Relaxed structures: Zn0.5625Mg0.4375S0.6875Se0.3125/Ge on Ge(110)

Each layer is strained to the substrate's lattice, and an alloy is one quasirandom cell.

Bulk Zn0.5625Mg0.4375S0.6875Se0.3125, strained in its (110) plane (7 Mg, 11 S, 5 Se and 9 Zn atoms), relaxed in r2SCAN+rVV10:
32
Lattice="7.9903 0 0 0 11.3 0 0 0 7.8099" pbc="T T T"
Zn 7.919 0.043 1.014
Zn 4.072 0.06 1.011
S 1.947 4.206 1.047
Se 6.029 4.2 1.029
Zn 0.042 5.602 1.017
Se 2.007 10.025 1.042
S 5.989 9.968 0.999
Mg 3.937 5.68 1.07
S 7.979 1.402 2.948
S 4 1.466 2.888
Zn 1.973 2.751 2.911
Se 7.989 7.151 2.904
Zn 5.962 8.572 2.916
Zn 6.012 2.715 2.962
S 4 7.233 2.954
Zn 2.031 8.535 2.967
S 2.02 4.122 4.83
S 5.977 4.126 4.818
Mg 7.988 5.506 4.843
Mg 4.007 5.588 4.777
S 1.932 9.968 4.807
Mg 3.996 11.275 4.842
Zn 7.974 11.279 4.846
S 6.052 9.906 4.87
S 0.004 1.286 6.818
Mg 6.004 2.695 6.782
Se 4.058 7.132 6.805
Mg 1.977 8.566 6.779
S 3.996 1.34 6.868
Mg 1.994 2.739 6.871
Se 7.936 7.055 6.865
Zn 6.022 8.606 6.858

A superlattice of the two layers (64 Ge, 14 Mg, 22 S, 10 Se and 18 Zn atoms), relaxed in r2SCAN:
128
Lattice="7.9903 0 0 0 11.3 0 0 0 31.6004" pbc="T T T"
Zn 0.079 5.575 0.893
Se 6.054 4.097 1.048
S 5.983 9.818 1.04
Se 2.005 9.859 1.009
Zn 4.076 11.288 0.956
Zn 7.907 11.269 0.983
S 1.925 4.04 1.058
Mg 3.903 5.535 1.093
S 3.994 1.283 2.933
Zn 1.969 2.537 2.917
Zn 6.01 2.508 2.946
Se 0 6.964 2.927
Zn 2.03 8.333 2.945
Zn 5.961 8.363 2.93
S 7.979 1.214 3.002
S 3.996 7.039 3.009
S 2.013 3.949 4.807
S 5.968 3.942 4.792
Mg 7.975 5.309 4.841
Mg 4.004 5.398 4.819
S 1.938 9.788 4.772
S 6.045 9.72 4.865
Mg 4.001 11.089 4.859
Zn 7.971 11.083 4.863
Mg 1.961 8.371 6.733
S 7.982 1.1 6.82
Mg 1.975 2.545 6.823
Mg 5.997 2.51 6.758
Se 4.042 6.946 6.825
Zn 6.014 8.408 6.83
S 3.986 1.163 6.863
Se 7.928 6.862 6.853
S 1.937 4.015 8.79
Se 6.015 4.017 8.801
Zn 0.036 5.412 8.814
Se 2.001 9.817 8.806
S 5.982 9.769 8.766
Zn 7.915 11.136 8.805
Zn 4.063 11.159 8.797
Mg 3.916 5.485 8.881
Zn 1.971 2.553 10.635
S 7.977 1.211 10.721
S 3.992 1.268 10.67
Zn 6.004 2.514 10.714
Se 7.986 6.946 10.713
Zn 2.031 8.33 10.731
Zn 5.956 8.363 10.664
S 3.996 7.022 10.777
S 2.017 3.944 12.517
S 5.97 3.916 12.569
Mg 7.972 5.28 12.637
Mg 4.013 5.369 12.592
S 6.041 9.724 12.575
S 1.943 9.781 12.554
Mg 4.003 11.085 12.62
Zn 7.971 11.065 12.598
Mg 1.978 8.406 14.543
S 0.002 1.15 14.561
S 3.993 1.201 14.649
Mg 1.987 2.615 14.563
Mg 6.004 2.603 14.611
Se 7.909 6.917 14.622
Se 4.072 6.951 14.613
Zn 6.01 8.533 14.632
Ge 1.993 4.319 16.536
Ge 6.001 4.302 16.574
Ge 2.003 9.978 16.569
Ge 5.998 9.974 16.558
Ge 0.01 0.07 16.72
Ge 3.996 0.066 16.754
Ge 4.005 5.698 16.773
Ge 7.985 5.703 16.795
Ge 0 1.655 18.61
Ge 4.005 1.651 18.632
Ge 2.004 3.062 18.633
Ge 0.01 7.295 18.646
Ge 3.994 7.289 18.634
Ge 5.997 8.692 18.641
Ge 5.995 3.063 18.664
Ge 2.003 8.711 18.651
Ge 0.008 0.204 20.601
Ge 3.999 0.204 20.617
Ge 0.008 5.857 20.631
Ge 3.999 5.858 20.627
Ge 5.998 10.094 20.642
Ge 2.004 4.44 20.652
Ge 5.999 4.45 20.664
Ge 2.003 10.092 20.655
Ge 0.005 1.617 22.608
Ge 4.003 1.619 22.617
Ge 5.999 3.031 22.648
Ge 0.008 7.271 22.625
Ge 4.001 7.274 22.622
Ge 2.003 8.684 22.648
Ge 6.001 8.685 22.647
Ge 2.004 3.029 22.65
Ge 0.006 0.209 24.613
Ge 4.002 0.207 24.615
Ge 5.998 4.442 24.64
Ge 0.006 5.852 24.614
Ge 4.002 5.854 24.612
Ge 2.004 10.097 24.639
Ge 2.005 4.441 24.653
Ge 5.999 10.093 24.653
Ge 0.005 1.624 26.61
Ge 4.002 1.614 26.613
Ge 5.995 3.031 26.638
Ge 0.007 7.263 26.603
Ge 3.999 7.257 26.609
Ge 2.004 8.673 26.627
Ge 2.007 3.032 26.664
Ge 5.996 8.671 26.656
Ge 0.006 0.215 28.601
Ge 3.997 0.209 28.608
Ge 5.995 4.467 28.625
Ge 0.003 5.875 28.605
Ge 4.003 5.889 28.629
Ge 1.996 10.106 28.611
Ge 2.005 4.46 28.672
Ge 6.003 10.1 28.66
Ge 5.999 2.878 30.49
Ge 2.009 8.555 30.498
Ge 1.987 2.874 30.573
Ge 5.995 8.562 30.589
Ge 4.007 1.484 30.684
Ge 7.976 1.463 30.692
Ge 0.018 7.147 30.682
Ge 3.993 7.16 30.71
